Relaxed structures: Fm-3m Al(111) on P-3m1 Ba5Nb4O15(0001)

4 cells of Al(111) on 1 of Ba5Nb4O15(0001), with [01-1] along [11-20]; the film is strained by +2.9% and +2.9% in the plane and −2.1% along its normal. The learned potential PET-MAD placed the film on the substrate, for up to three pairs of terminations. DFT then relaxed up to 6 Å on each side of the interface, with the rest of the substrate held and the rest of the film rigid, and the same atoms of each slab alone.

The interface (Al24Ba10Nb8O30), relaxed in r2SCAN+rVV10:
72
Lattice="5.789 0 0 -2.8945 5.0134 0 0 0 48" pbc="T T F"
Ba 0.001 3.347 6.557
O 1.411 0.825 6.813
O 4.366 0.81 6.816
O 2.9 3.378 6.817
Nb 0 0.001 7.631
Ba 2.894 1.672 8.873
O -0.001 1.716 9.126
O -1.408 4.158 9.125
O 1.41 4.155 9.127
Nb 0 3.344 10.171
Ba 0 0 11.403
O 2.894 0 11.403
O -1.447 2.507 11.403
O 1.447 2.507 11.403
Nb 2.894 1.671 12.641
O 1.469 0.848 13.665
O 4.32 0.848 13.665
O 2.894 3.317 13.665
Ba 0 3.342 13.859
Nb 0 0 15.136
O 0 1.647 15.963
O -1.469 4.19 15.963
O 1.468 4.19 15.963
Ba 2.894 1.671 16.441
Ba 0 3.342 18.117
O 1.426 0.823 18.595
O 4.363 0.823 18.595
O 2.894 3.367 18.595
Nb 0 0 19.422
Ba 2.894 1.671 20.699
O 0 1.696 20.894
O -1.426 4.165 20.894
O 1.426 4.165 20.894
Nb 0 3.342 21.917
Ba 0 0 23.156
O 2.894 0 23.156
O -1.447 2.507 23.156
O 1.447 2.507 23.156
Nb 2.897 1.67 24.27
O 1.443 0.829 25.482
O 4.356 0.828 25.482
O 2.898 3.35 25.482
Ba 0.004 3.34 25.629
Nb -2.889 5.011 26.731
Ba 2.902 1.667 27.577
O 0.009 1.579 27.916
O -1.517 4.219 27.916
O 1.533 4.219 27.917
Al 0.01 1.726 29.766
Al -1.395 4.149 29.766
Al 1.406 4.146 29.768
Al 2.899 1.673 30.526
Al 5.768 0.017 32.165
Al -1.402 2.557 32.48
Al 1.38 2.551 32.471
Al -0.017 4.957 32.48
Al 1.418 0.858 34.708
Al 4.312 0.858 34.708
Al -0.03 3.365 34.708
Al 2.865 3.365 34.708
Al -0.03 1.694 36.956
Al 2.865 1.694 36.956
Al -1.477 4.201 36.956
Al 1.418 4.201 36.956
Al 2.868 0.023 39.199
Al 5.762 0.023 39.199
Al 1.421 2.53 39.199
Al 4.315 2.53 39.199
Al 1.422 0.853 41.476
Al 4.316 0.853 41.476
Al -0.026 3.36 41.476
Al 2.869 3.36 41.476

The strained slab of Fm-3m Al(111) alone (Al24), relaxed in r2SCAN+rVV10:
24
Lattice="5.789 0 0 -2.8945 5.0134 0 0 0 25.6" pbc="T T F"
Al -0.011 1.687 7.105
Al 2.884 1.687 7.105
Al -1.458 4.194 7.105
Al 1.437 4.194 7.105
Al -0.003 0.011 9.395
Al 2.892 0.011 9.395
Al -1.45 2.518 9.395
Al 1.445 2.518 9.395
Al 1.449 0.846 11.676
Al 4.343 0.846 11.676
Al 0.001 3.353 11.676
Al 2.896 3.353 11.676
Al 0.001 1.682 13.924
Al 2.896 1.682 13.924
Al -1.446 4.188 13.924
Al 1.449 4.188 13.924
Al 0.004 0.011 16.166
Al 2.899 0.011 16.166
Al -1.443 2.517 16.166
Al 1.452 2.517 16.166
Al 1.452 0.841 18.444
Al 4.347 0.841 18.444
Al 0.005 3.347 18.444
Al 2.9 3.347 18.444
